Relaxed structures from a DFT study of these cases:
- the reaction MoOCl4 → MoOCl4* (in which the surface's O-H bond parts) on amorphous HfO2 with 6.7 OH per nm²
- the reaction MoOCl4 → MoOCl3* + Cl* on amorphous HfO2 with 6.7 OH per nm²
- the reaction O-H* + MoOCl4 → O-MoOCl3* + HCl on amorphous HfO2 with 6.7 OH per nm²
- MoOCl4 adsorbed on amorphous HfO2 with 6.7 OH per nm²

They can include metastable forms and reference structures, such as a clean host or a free molecule. Learned potentials proposed many of the starting structures, and made any amorphous part.

A slab (Cl4H14Hf28MoO64), relaxed in r2SCAN+rVV10 with the first 49 atoms held:
111
Lattice="11.0452 0 0 -0.3012 10.8186 0 0 0 32.5" pbc="T T F"
H 3.936 6.808 6
O 4.146 7.474 6.655
H 0.503 1.544 7.021
H 2.618 3.776 7.006
O 1.034 0.885 7.479
O 1.971 3.436 7.627
H 6.892 8.544 7.691
O 1.544 9.102 7.87
O 9.528 8.735 8.066
Hf 3.057 7.979 8.209
H 4.377 10.627 8.22
O 2.018 6.307 8.3
O 4.565 9.685 8.312
O 6.901 8.256 8.61
Hf -0.088 9.996 8.558
O 10.165 4.413 8.75
Hf 2.333 1.742 8.914
O 4.261 1.958 8.916
Hf 1.026 4.792 8.981
H 6.879 6.044 8.958
O 9.872 0.572 9.287
O 6.962 5.309 9.578
O 7.57 2.533 9.751
Hf 8.725 8.243 9.782
O 1.72 0.124 9.932
Hf 5.617 9.168 10.042
O 1.548 3.061 10.13
Hf 8.717 4.309 10.109
O 3.958 7.954 10.117
Hf 5.618 2.347 10.356
O 9.403 6.454 10.39
O 10.53 9.066 10.431
O 5.564 0.263 10.567
Hf 8.797 1.012 10.78
O 7.66 9.826 10.836
O 0.983 5.385 10.872
O 5.046 4.194 10.951
O 6.887 7.56 10.973
O 9.74 2.813 11.216
Hf 6.206 5.764 11.69
O 1.466 8.172 11.661
Hf 0.732 10.249 11.7
Hf -0.152 6.857 11.828
Hf 0.517 3.438 11.92
O 7.726 4.499 11.956
O 4.279 2.08 12.061
O 6.846 1.814 12.203
Hf 3.387 7.977 12.179
O 5.192 9.052 12.168
O 9.959 0.184 12.264
O 0.996 1.494 12.359
O 4.184 6.142 12.362
O 10.287 5.048 12.606
O 2.785 10.191 12.571
Hf 5.141 0.31 12.656
Hf 7.385 8.707 12.746
Hf 4.039 3.944 12.809
O 9.407 8.113 12.826
O 2.059 4.089 13.148
O 6.803 6.872 13.433
O 6.701 10.467 13.499
Hf 7.428 3.162 13.593
O 5.792 4.38 13.62
O 0.434 9.911 13.735
O 0.413 6.856 13.931
Hf 10.752 1.065 13.997
O -0.05 3.152 14.191
O 8.827 1.775 14.323
O 3.008 8.098 14.252
O 4.458 0.099 14.563
O 3.83 2.742 14.59
Hf 10.294 5.149 14.595
O 8.302 4.745 14.822
Hf 10.159 8.622 14.769
Hf 2.251 10.101 14.769
O 7.865 8.712 14.907
O 6.46 1.921 14.985
H 5.583 5.225 15.024
O 1.523 1.208 15.081
Hf 1.9 3.309 15.066
Hf 7.815 0.207 15.17
O 3.244 5.156 15.307
Hf 7.514 6.638 15.292
Hf 1.943 6.828 15.407
O 9.545 10.52 15.372
O 9.528 6.841 15.634
O 0.812 4.986 15.841
O 5.766 5.692 15.897
O 0.977 8.63 15.865
Hf 4.714 1.584 15.966
O 6.424 0.191 16.744
O 3.096 10.803 16.699
O 2.968 3.002 16.936
Hf 4.141 4.963 17.096
O 5.418 3.241 17.19
H 6.368 3.393 17.183
O 3.026 6.803 17.186
H 5.893 10.248 17.286
H 2.797 0.052 17.448
O 7.276 7.277 17.381
H 2.59 2.868 17.817
H 6.539 6.799 17.9
H 3.03 7.329 18.007
H 8.008 7.481 17.971
O 5.412 6.006 18.479
Cl 3.033 4.608 19.364
Cl 3.815 8.014 19.913
Mo 5.315 6.165 20.304
Cl 6.255 4.077 20.601
O 6.649 7.105 20.639
Cl 4.238 5.958 22.316

A slab (Cl4H14Hf28MoO64), relaxed in r2SCAN+rVV10 with the first 49 atoms held:
111
Lattice="11.0452 0 0 -0.3012 10.8186 0 0 0 32.5" pbc="T T F"
H 3.936 6.808 6
O 4.146 7.474 6.655
H 0.503 1.544 7.021
H 2.618 3.776 7.006
O 1.034 0.885 7.479
O 1.971 3.436 7.627
H 6.892 8.544 7.691
O 1.544 9.102 7.87
O 9.528 8.735 8.066
Hf 3.057 7.979 8.209
H 4.377 10.627 8.22
O 2.018 6.307 8.3
O 4.565 9.685 8.312
O 6.901 8.256 8.61
Hf -0.088 9.996 8.558
O 10.165 4.413 8.75
Hf 2.333 1.742 8.914
O 4.261 1.958 8.916
Hf 1.026 4.792 8.981
H 6.879 6.044 8.958
O 9.872 0.572 9.287
O 6.962 5.309 9.578
O 7.57 2.533 9.751
Hf 8.725 8.243 9.782
O 1.72 0.124 9.932
Hf 5.617 9.168 10.042
O 1.548 3.061 10.13
Hf 8.717 4.309 10.109
O 3.958 7.954 10.117
Hf 5.618 2.347 10.356
O 9.403 6.454 10.39
O 10.53 9.066 10.431
O 5.564 0.263 10.567
Hf 8.797 1.012 10.78
O 7.66 9.826 10.836
O 0.983 5.385 10.872
O 5.046 4.194 10.951
O 6.887 7.56 10.973
O 9.74 2.813 11.216
Hf 6.206 5.764 11.69
O 1.466 8.172 11.661
Hf 0.732 10.249 11.7
Hf -0.152 6.857 11.828
Hf 0.517 3.438 11.92
O 7.726 4.499 11.956
O 4.279 2.08 12.061
O 6.846 1.814 12.203
Hf 3.387 7.977 12.179
O 5.192 9.052 12.168
O 9.99 0.188 12.249
O 0.98 1.466 12.343
O 4.179 6.117 12.341
O 2.784 10.182 12.539
Hf 5.167 0.303 12.633
O 10.289 5.045 12.584
Hf 4.041 3.976 12.813
O 9.406 8.112 12.79
Hf 7.378 8.688 12.755
O 2.084 3.916 13.148
O 6.746 6.883 13.475
O 6.71 10.464 13.489
Hf 7.497 3.132 13.605
O 5.809 4.273 13.604
O 0.441 9.91 13.73
O 0.387 6.876 13.913
Hf 10.783 1.063 14.02
O -0.064 3.158 14.158
O 3.01 8.119 14.241
O 8.859 1.722 14.283
O 4.434 0.118 14.513
Hf 10.237 5.152 14.571
O 8.302 4.691 14.798
Hf 10.156 8.597 14.759
O 7.94 8.761 14.847
Hf 2.247 10.078 14.752
H 5.826 4.866 14.906
O 3.883 2.835 15.038
O 3.23 5.241 15.034
O 1.555 1.231 15.065
O 6.557 1.873 15.082
Hf 1.86 3.322 15.136
Hf 7.891 0.128 15.168
Hf 7.438 6.697 15.392
Hf 1.921 6.808 15.374
O 9.62 10.519 15.4
O 9.478 6.835 15.619
O 0.772 5.037 15.797
O 5.908 5.311 15.831
O 0.989 8.628 15.857
Hf 4.876 1.384 16.019
O 6.111 10.666 16.62
O 3.07 10.756 16.69
Hf 4.214 4.777 16.809
O 10.647 2.69 16.9
H 5.991 9.744 16.911
O 6.647 7.639 16.962
O 2.52 3.491 17.181
O 2.929 6.503 17.182
H 2.744 0.044 17.411
O 5.166 2.921 17.486
H 6.094 7.138 17.582
H 6.07 3.046 17.801
H 1.872 3.905 17.767
H 3.086 6.969 18.006
Cl 8.241 4.37 18.204
Cl 8.363 1.238 18.413
Mo 9.991 2.864 18.415
O 4.923 5.66 18.479
H 5.549 5.222 19.059
Cl 0.135 4.637 19.276
Cl 0.179 1.494 19.755

A slab (Cl4H14Hf28MoO64), relaxed in r2SCAN+rVV10 with the first 49 atoms held:
111
Lattice="11.0452 0 0 -0.3012 10.8186 0 0 0 32.5" pbc="T T F"
H 3.936 6.808 6
O 4.146 7.474 6.655
H 0.503 1.544 7.021
H 2.618 3.776 7.006
O 1.034 0.885 7.479
O 1.971 3.436 7.627
H 6.892 8.544 7.691
O 1.544 9.102 7.87
O 9.528 8.735 8.066
Hf 3.057 7.979 8.209
H 4.377 10.627 8.22
O 2.018 6.307 8.3
O 4.565 9.685 8.312
O 6.901 8.256 8.61
Hf -0.088 9.996 8.558
O 10.165 4.413 8.75
Hf 2.333 1.742 8.914
O 4.261 1.958 8.916
Hf 1.026 4.792 8.981
H 6.879 6.044 8.958
O 9.872 0.572 9.287
O 6.962 5.309 9.578
O 7.57 2.533 9.751
Hf 8.725 8.243 9.782
O 1.72 0.124 9.932
Hf 5.617 9.168 10.042
O 1.548 3.061 10.13
Hf 8.717 4.309 10.109
O 3.958 7.954 10.117
Hf 5.618 2.347 10.356
O 9.403 6.454 10.39
O 10.53 9.066 10.431
O 5.564 0.263 10.567
Hf 8.797 1.012 10.78
O 7.66 9.826 10.836
O 0.983 5.385 10.872
O 5.046 4.194 10.951
O 6.887 7.56 10.973
O 9.74 2.813 11.216
Hf 6.206 5.764 11.69
O 1.466 8.172 11.661
Hf 0.732 10.249 11.7
Hf -0.152 6.857 11.828
Hf 0.517 3.438 11.92
O 7.726 4.499 11.956
O 4.279 2.08 12.061
O 6.846 1.814 12.203
Hf 3.387 7.977 12.179
O 5.192 9.052 12.168
O 9.98 0.183 12.238
O 1.01 1.498 12.353
O 4.18 6.134 12.353
O 10.277 5.049 12.59
O 2.79 10.182 12.569
Hf 5.194 0.309 12.665
Hf 4.021 3.952 12.794
O 9.408 8.121 12.828
Hf 7.385 8.706 12.765
O 2.049 4.062 13.146
O 6.805 6.867 13.435
Hf 7.434 3.137 13.601
O 5.778 4.349 13.618
O 6.722 10.454 13.569
O 0.443 9.909 13.728
O 0.408 6.85 13.911
Hf 10.754 1.072 13.973
O -0.075 3.157 14.171
O 8.818 1.755 14.29
O 2.998 8.105 14.261
O 4.45 0.086 14.552
Hf 10.258 5.136 14.574
O 3.808 2.783 14.672
Hf 2.244 10.082 14.747
O 8.283 4.727 14.809
H 5.659 5.141 14.841
Hf 10.152 8.623 14.777
O 7.886 8.691 14.931
O 6.431 1.855 14.972
O 1.508 1.249 15.089
Hf 1.852 3.33 15.073
O 3.21 5.241 15.17
Hf 7.885 0.204 15.267
Hf 7.534 6.646 15.317
O 9.585 10.527 15.303
Hf 1.881 6.822 15.376
O 9.546 6.823 15.608
O 5.763 5.645 15.745
O 0.772 4.985 15.825
Hf 4.694 1.559 15.929
O 0.975 8.637 15.865
O 3.333 0.016 16.678
O 6.017 10.778 16.763
Hf 4.23 4.992 16.892
O 5.369 3.237 17.108
O 2.821 3.284 17.054
H 6.331 3.291 17.2
O 2.819 6.599 17.271
H 2.692 0.13 17.386
O 7.253 6.92 17.417
Cl 8.218 1.852 17.558
H 7.625 7.733 17.849
H 2.326 3.106 17.859
H 6.47 6.543 17.923
H 2.817 7.231 17.993
Cl 8.43 9.515 18.052
O 5.146 5.807 18.496
Mo 6.622 0.146 18.561
O 5.308 1.149 18.868
H 4.858 6.45 19.145
Cl 5.349 9.025 19.335
Cl 7.774 0.666 20.484

A slab (Cl4H14Hf28MoO64), relaxed in r2SCAN+rVV10 with the first 49 atoms held:
111
Lattice="11.0452 0 0 -0.3012 10.8186 0 0 0 32.5" pbc="T T F"
H 3.936 6.808 6
O 4.146 7.474 6.655
H 0.503 1.544 7.021
H 2.618 3.776 7.006
O 1.034 0.885 7.479
O 1.971 3.436 7.627
H 6.892 8.544 7.691
O 1.544 9.102 7.87
O 9.528 8.735 8.066
Hf 3.057 7.979 8.209
H 4.377 10.627 8.22
O 2.018 6.307 8.3
O 4.565 9.685 8.312
O 6.901 8.256 8.61
Hf -0.088 9.996 8.558
O 10.165 4.413 8.75
Hf 2.333 1.742 8.914
O 4.261 1.958 8.916
Hf 1.026 4.792 8.981
H 6.879 6.044 8.958
O 9.872 0.572 9.287
O 6.962 5.309 9.578
O 7.57 2.533 9.751
Hf 8.725 8.243 9.782
O 1.72 0.124 9.932
Hf 5.617 9.168 10.042
O 1.548 3.061 10.13
Hf 8.717 4.309 10.109
O 3.958 7.954 10.117
Hf 5.618 2.347 10.356
O 9.403 6.454 10.39
O 10.53 9.066 10.431
O 5.564 0.263 10.567
Hf 8.797 1.012 10.78
O 7.66 9.826 10.836
O 0.983 5.385 10.872
O 5.046 4.194 10.951
O 6.887 7.56 10.973
O 9.74 2.813 11.216
Hf 6.206 5.764 11.69
O 1.466 8.172 11.661
Hf 0.732 10.249 11.7
Hf -0.152 6.857 11.828
Hf 0.517 3.438 11.92
O 7.726 4.499 11.956
O 4.279 2.08 12.061
O 6.846 1.814 12.203
Hf 3.387 7.977 12.179
O 5.192 9.052 12.168
O 10 0.176 12.237
O 0.977 1.472 12.349
O 4.171 6.111 12.327
O 2.79 10.174 12.54
Hf 5.173 0.306 12.641
O 10.304 5.032 12.599
Hf 4.026 4.005 12.772
O 9.404 8.101 12.79
Hf 7.374 8.693 12.76
O 2.084 3.849 13.158
O 6.733 6.882 13.474
O 6.699 10.457 13.506
Hf 7.48 3.119 13.618
O 5.775 4.242 13.604
O 0.447 9.9 13.727
O 0.391 6.87 13.914
Hf 10.792 1.057 14.014
O 8.857 1.701 14.221
O 3.024 8.108 14.236
O -0.075 3.146 14.253
O 4.41 0.159 14.514
Hf 10.229 5.144 14.587
O 8.286 4.686 14.804
Hf 10.163 8.58 14.756
O 7.946 8.757 14.849
Hf 2.248 10.075 14.751
H 5.802 4.868 14.911
O 3.213 5.188 14.999
O 1.573 1.222 15.066
O 6.547 1.853 15.077
Hf 7.918 0.132 15.183
Hf 1.871 3.328 15.171
O 3.895 2.847 15.294
Hf 7.424 6.69 15.388
Hf 1.946 6.795 15.373
O 9.641 10.508 15.39
O 9.466 6.826 15.625
O 0.77 5.058 15.806
O 5.889 5.306 15.832
O 0.997 8.608 15.856
Hf 4.922 1.308 16.087
O 6.157 10.622 16.659
O 3.104 10.659 16.696
Hf 4.213 4.661 16.804
H 6.06 9.687 16.925
O 6.643 7.633 16.966
O 8.554 1.548 17.093
O 2.373 3.592 17.246
O 2.992 6.462 17.152
H 2.53 10.655 17.467
O 5.075 2.799 17.587
H 6.085 7.121 17.572
H 1.696 4.128 17.676
H 3.191 6.92 17.972
Cl 0.376 1.297 18.231
Cl 9.991 4.135 18.195
H 5.669 2.833 18.345
Mo 9.279 1.98 18.532
O 4.941 5.517 18.48
H 5.63 5.141 19.031
Cl 7.552 2.96 19.769
Cl 8.972 0.175 19.888

A slab (Cl4H14Hf28MoO64), relaxed in r2SCAN+rVV10 with the first 49 atoms held:
111
Lattice="11.0452 0 0 -0.3012 10.8186 0 0 0 32.5" pbc="T T F"
H 3.936 6.808 6
O 4.146 7.474 6.655
H 0.503 1.544 7.021
H 2.618 3.776 7.006
O 1.034 0.885 7.479
O 1.971 3.436 7.627
H 6.892 8.544 7.691
O 1.544 9.102 7.87
O 9.528 8.735 8.066
Hf 3.057 7.979 8.209
H 4.377 10.627 8.22
O 2.018 6.307 8.3
O 4.565 9.685 8.312
O 6.901 8.256 8.61
Hf -0.088 9.996 8.558
O 10.165 4.413 8.75
Hf 2.333 1.742 8.914
O 4.261 1.958 8.916
Hf 1.026 4.792 8.981
H 6.879 6.044 8.958
O 9.872 0.572 9.287
O 6.962 5.309 9.578
O 7.57 2.533 9.751
Hf 8.725 8.243 9.782
O 1.72 0.124 9.932
Hf 5.617 9.168 10.042
O 1.548 3.061 10.13
Hf 8.717 4.309 10.109
O 3.958 7.954 10.117
Hf 5.618 2.347 10.356
O 9.403 6.454 10.39
O 10.53 9.066 10.431
O 5.564 0.263 10.567
Hf 8.797 1.012 10.78
O 7.66 9.826 10.836
O 0.983 5.385 10.872
O 5.046 4.194 10.951
O 6.887 7.56 10.973
O 9.74 2.813 11.216
Hf 6.206 5.764 11.69
O 1.466 8.172 11.661
Hf 0.732 10.249 11.7
Hf -0.152 6.857 11.828
Hf 0.517 3.438 11.92
O 7.726 4.499 11.956
O 4.279 2.08 12.061
O 6.846 1.814 12.203
Hf 3.387 7.977 12.179
O 5.192 9.052 12.168
O 9.977 0.182 12.238
O 1.007 1.496 12.35
O 4.181 6.133 12.35
O 10.28 5.051 12.594
O 2.789 10.183 12.569
Hf 5.196 0.309 12.665
Hf 4.021 3.954 12.794
O 9.408 8.117 12.828
Hf 7.385 8.711 12.767
O 2.05 4.05 13.14
O 6.799 6.872 13.437
Hf 7.443 3.134 13.6
O 5.784 4.345 13.607
O 6.719 10.455 13.581
O 0.442 9.907 13.726
O 0.408 6.853 13.92
Hf 10.752 1.07 13.971
O -0.078 3.158 14.174
O 8.818 1.75 14.295
O 2.997 8.106 14.26
O 4.45 0.079 14.552
Hf 10.26 5.14 14.579
O 3.817 2.793 14.688
Hf 2.24 10.081 14.747
O 8.286 4.726 14.805
H 5.685 5.098 14.814
Hf 10.15 8.619 14.778
O 7.888 8.692 14.925
O 6.431 1.86 14.971
O 1.513 1.248 15.08
Hf 1.85 3.329 15.067
O 3.209 5.242 15.133
Hf 7.887 0.204 15.285
Hf 7.522 6.647 15.314
O 9.587 10.527 15.295
Hf 1.891 6.828 15.387
O 9.535 6.821 15.617
O 5.781 5.593 15.732
O 0.779 4.989 15.831
Hf 4.698 1.542 15.928
O 0.975 8.639 15.866
O 3.33 0.012 16.68
O 6.31 0.011 16.798
Hf 4.231 4.951 16.853
O 2.808 3.28 17.051
O 5.364 3.2 17.15
H 6.332 3.244 17.189
O 2.91 6.604 17.239
H 2.69 0.118 17.39
O 7.128 7.041 17.375
Cl 8.235 1.903 17.555
H 7.521 7.851 17.791
H 2.291 3.145 17.851
H 6.34 6.681 17.889
H 3.006 7.159 18.017
Cl 8.458 9.563 17.981
O 5.113 5.812 18.489
Mo 6.655 0.172 18.598
O 5.37 1.183 18.973
H 5.561 5.25 19.129
Cl 5.431 9.047 19.358
Cl 7.886 0.662 20.483

A slab (Cl4H14Hf28MoO64), relaxed in r2SCAN+rVV10 with the first 49 atoms held:
111
Lattice="11.0452 0 0 -0.3012 10.8186 0 0 0 32.5" pbc="T T F"
H 3.936 6.808 6
O 4.146 7.474 6.655
H 0.503 1.544 7.021
H 2.618 3.776 7.006
O 1.034 0.885 7.479
O 1.971 3.436 7.627
H 6.892 8.544 7.691
O 1.544 9.102 7.87
O 9.528 8.735 8.066
Hf 3.057 7.979 8.209
H 4.377 10.627 8.22
O 2.018 6.307 8.3
O 4.565 9.685 8.312
O 6.901 8.256 8.61
Hf -0.088 9.996 8.558
O 10.165 4.413 8.75
Hf 2.333 1.742 8.914
O 4.261 1.958 8.916
Hf 1.026 4.792 8.981
H 6.879 6.044 8.958
O 9.872 0.572 9.287
O 6.962 5.309 9.578
O 7.57 2.533 9.751
Hf 8.725 8.243 9.782
O 1.72 0.124 9.932
Hf 5.617 9.168 10.042
O 1.548 3.061 10.13
Hf 8.717 4.309 10.109
O 3.958 7.954 10.117
Hf 5.618 2.347 10.356
O 9.403 6.454 10.39
O 10.53 9.066 10.431
O 5.564 0.263 10.567
Hf 8.797 1.012 10.78
O 7.66 9.826 10.836
O 0.983 5.385 10.872
O 5.046 4.194 10.951
O 6.887 7.56 10.973
O 9.74 2.813 11.216
Hf 6.206 5.764 11.69
O 1.466 8.172 11.661
Hf 0.732 10.249 11.7
Hf -0.152 6.857 11.828
Hf 0.517 3.438 11.92
O 7.726 4.499 11.956
O 4.279 2.08 12.061
O 6.846 1.814 12.203
Hf 3.387 7.977 12.179
O 5.192 9.052 12.168
O 9.999 0.177 12.238
O 0.976 1.471 12.348
O 4.171 6.111 12.328
O 2.789 10.174 12.539
Hf 5.173 0.306 12.641
O 10.304 5.032 12.599
Hf 4.026 4.005 12.772
O 9.404 8.1 12.79
Hf 7.374 8.694 12.759
O 2.084 3.849 13.157
O 6.733 6.882 13.473
O 6.698 10.457 13.506
Hf 7.48 3.118 13.618
O 5.775 4.241 13.603
O 0.447 9.9 13.727
O 0.39 6.871 13.914
Hf 10.791 1.057 14.015
O 8.857 1.703 14.227
O -0.075 3.146 14.25
O 3.026 8.109 14.237
O 4.409 0.159 14.514
Hf 10.229 5.144 14.586
O 8.286 4.685 14.802
Hf 10.163 8.58 14.756
O 7.946 8.757 14.848
Hf 2.248 10.073 14.751
H 5.804 4.863 14.91
O 3.216 5.19 14.998
O 1.572 1.223 15.065
O 6.546 1.852 15.077
Hf 7.917 0.131 15.184
Hf 1.871 3.327 15.17
O 3.894 2.846 15.291
Hf 7.422 6.688 15.386
Hf 1.946 6.795 15.372
O 9.641 10.508 15.391
O 9.465 6.826 15.624
O 0.772 5.058 15.803
O 5.892 5.3 15.832
O 0.997 8.608 15.856
Hf 4.92 1.308 16.087
O 6.152 10.618 16.656
O 3.102 10.659 16.696
Hf 4.212 4.662 16.802
H 6.052 9.682 16.918
O 6.626 7.634 16.955
O 8.54 1.532 17.111
O 2.373 3.595 17.246
O 2.99 6.462 17.152
H 2.525 10.657 17.465
O 5.072 2.799 17.587
H 6.066 7.118 17.557
H 1.696 4.136 17.669
H 3.188 6.919 17.973
Cl 0.37 1.311 18.205
Cl 9.971 4.143 18.178
H 5.664 2.833 18.345
Mo 9.275 1.988 18.537
O 4.944 5.524 18.475
H 5.639 5.151 19.022
Cl 7.544 2.967 19.77
Cl 9.01 0.208 19.935

A slab (Cl4H14Hf28MoO64), relaxed in r2SCAN+rVV10 with the first 49 atoms held:
111
Lattice="11.0452 0 0 -0.3012 10.8186 0 0 0 32.5" pbc="T T F"
H 3.936 6.808 6
O 4.146 7.474 6.655
H 0.503 1.544 7.021
H 2.618 3.776 7.006
O 1.034 0.885 7.479
O 1.971 3.436 7.627
H 6.892 8.544 7.691
O 1.544 9.102 7.87
O 9.528 8.735 8.066
Hf 3.057 7.979 8.209
H 4.377 10.627 8.22
O 2.018 6.307 8.3
O 4.565 9.685 8.312
O 6.901 8.256 8.61
Hf -0.088 9.996 8.558
O 10.165 4.413 8.75
Hf 2.333 1.742 8.914
O 4.261 1.958 8.916
Hf 1.026 4.792 8.981
H 6.879 6.044 8.958
O 9.872 0.572 9.287
O 6.962 5.309 9.578
O 7.57 2.533 9.751
Hf 8.725 8.243 9.782
O 1.72 0.124 9.932
Hf 5.617 9.168 10.042
O 1.548 3.061 10.13
Hf 8.717 4.309 10.109
O 3.958 7.954 10.117
Hf 5.618 2.347 10.356
O 9.403 6.454 10.39
O 10.53 9.066 10.431
O 5.564 0.263 10.567
Hf 8.797 1.012 10.78
O 7.66 9.826 10.836
O 0.983 5.385 10.872
O 5.046 4.194 10.951
O 6.887 7.56 10.973
O 9.74 2.813 11.216
Hf 6.206 5.764 11.69
O 1.466 8.172 11.661
Hf 0.732 10.249 11.7
Hf -0.152 6.857 11.828
Hf 0.517 3.438 11.92
O 7.726 4.499 11.956
O 4.279 2.08 12.061
O 6.846 1.814 12.203
Hf 3.387 7.977 12.179
O 5.192 9.052 12.168
O 9.976 0.182 12.25
O 1.013 1.497 12.348
O 4.19 6.142 12.36
O 10.269 5.052 12.594
O 2.81 10.194 12.578
Hf 5.138 0.301 12.668
Hf 7.394 8.707 12.732
Hf 4.029 3.944 12.797
O 9.42 8.122 12.801
O 2.057 4.105 13.14
O 6.816 6.877 13.432
O 6.703 10.46 13.487
Hf 7.41 3.155 13.605
O 5.777 4.353 13.629
O 0.454 9.922 13.727
O 0.407 6.854 13.916
Hf 10.772 1.08 13.982
O -0.064 3.163 14.156
O 8.832 1.781 14.288
O 2.999 8.103 14.263
O 4.486 0.127 14.603
O 3.807 2.755 14.603
Hf 10.244 5.141 14.579
Hf 10.169 8.626 14.751
Hf 2.266 10.088 14.758
O 8.261 4.729 14.858
O 7.91 8.737 14.871
H 5.541 5.301 14.952
Hf 7.88 0.195 15.138
O 1.512 1.253 15.076
O 6.479 1.834 15.099
Hf 1.876 3.34 15.056
O 3.232 5.224 15.291
Hf 7.507 6.701 15.316
O 9.588 10.537 15.343
Hf 1.89 6.815 15.396
O 9.531 6.844 15.595
O 0.767 4.983 15.815
O 5.706 5.797 15.808
O 0.969 8.636 15.858
Hf 4.638 1.64 16.013
H 6.385 3.583 16.63
O 2.987 10.807 16.648
O 2.921 3.144 16.94
O 5.486 3.418 16.928
Hf 4.192 5.052 17.068
O 2.733 6.64 17.324
O 7.146 7.454 17.276
Cl 6.521 10.588 17.322
H 2.639 0.08 17.354
H 7.106 8.415 17.413
H 2.457 2.881 17.748
H 6.327 6.986 17.816
H 2.743 7.274 18.045
O 5.302 6.288 18.317
O 4.684 1.503 18.401
H 5.359 6.092 19.255
O 2.117 1.665 19.378
Cl 3.735 4.148 19.591
Mo 3.738 1.525 19.828
Cl 3.522 10.121 20.329
Cl 4.534 2.113 21.894

A slab (Cl3H13Hf28MoO64), relaxed in r2SCAN+rVV10 with the first 49 atoms held:
109
Lattice="11.0452 0 0 -0.3012 10.8186 0 0 0 32.5" pbc="T T F"
H 3.936 6.808 6
O 4.147 7.473 6.655
H 0.503 1.544 7.021
H 2.618 3.776 7.005
O 1.034 0.885 7.479
O 1.971 3.436 7.627
H 6.892 8.544 7.691
O 1.544 9.102 7.869
O 9.528 8.735 8.066
Hf 3.057 7.979 8.209
H 4.377 10.627 8.22
O 2.018 6.307 8.3
O 4.565 9.685 8.312
O 6.901 8.257 8.61
Hf -0.088 9.996 8.559
O 10.165 4.413 8.75
Hf 2.333 1.742 8.914
O 4.261 1.958 8.916
Hf 1.026 4.792 8.981
H 6.879 6.044 8.958
O 9.872 0.572 9.287
O 6.962 5.309 9.578
O 7.571 2.533 9.751
Hf 8.725 8.243 9.782
O 1.72 0.124 9.932
Hf 5.617 9.168 10.042
O 1.548 3.061 10.13
Hf 8.717 4.309 10.109
O 3.958 7.954 10.117
Hf 5.618 2.347 10.356
O 9.403 6.454 10.389
O 10.53 9.066 10.431
O 5.564 0.263 10.567
Hf 8.797 1.012 10.78
O 7.66 9.826 10.836
O 0.983 5.385 10.872
O 5.046 4.194 10.951
O 6.887 7.56 10.973
O 9.74 2.813 11.216
Hf 6.206 5.764 11.69
O 1.466 8.172 11.661
Hf 0.733 10.249 11.7
Hf -0.152 6.857 11.828
Hf 0.517 3.438 11.92
O 7.726 4.499 11.956
O 4.279 2.079 12.061
O 6.846 1.814 12.203
Hf 3.387 7.977 12.179
O 5.192 9.052 12.168
O 9.959 0.17 12.26
O 0.982 1.48 12.338
O 4.18 6.119 12.331
Hf 5.158 0.301 12.637
O 10.293 5.039 12.587
O 2.8 10.182 12.55
Hf 4.019 3.999 12.761
O 9.404 8.116 12.797
Hf 7.382 8.68 12.765
O 2.081 3.879 13.157
O 6.793 6.847 13.487
O 6.692 10.45 13.505
Hf 7.482 3.127 13.602
O 5.774 4.251 13.582
O 0.454 9.918 13.728
O 0.405 6.871 13.897
Hf 10.782 1.066 13.985
O -0.081 3.155 14.216
O 3.023 8.128 14.244
O 8.85 1.723 14.268
O 4.427 0.193 14.529
Hf 10.234 5.156 14.57
Hf 10.159 8.615 14.749
O 8.281 4.712 14.779
H 5.75 4.924 14.819
Hf 2.255 10.106 14.76
O 7.907 8.741 14.892
O 3.189 5.23 14.981
O 1.564 1.237 15.069
O 6.547 1.881 15.069
Hf 7.896 0.14 15.159
O 3.889 2.901 15.249
Hf 1.847 3.334 15.153
Hf 7.459 6.636 15.415
Hf 1.917 6.826 15.366
O 9.609 10.522 15.381
O 9.492 6.851 15.557
O 5.824 5.369 15.748
O 0.753 5.05 15.81
O 0.99 8.638 15.851
Hf 4.912 1.387 16.085
Hf 4.177 4.733 16.732
O 3.137 10.71 16.7
O 6.539 0.014 16.76
O 6.429 7.631 16.993
O 2.97 6.494 17.147
O 2.4 3.596 17.227
H 6.062 9.996 17.211
O 5.127 2.929 17.549
H 2.615 10.655 17.505
H 1.722 4.113 17.678
H 3.187 7.029 17.92
Cl 8.105 5.605 17.954
H 5.928 3.073 18.063
O 5.055 5.609 18.426
Mo 6.491 7.325 18.757
H 5.158 5.081 19.227
Cl 4.566 8.525 19.295
O 7.606 8.47 19.252
Cl 6.648 6.115 20.781
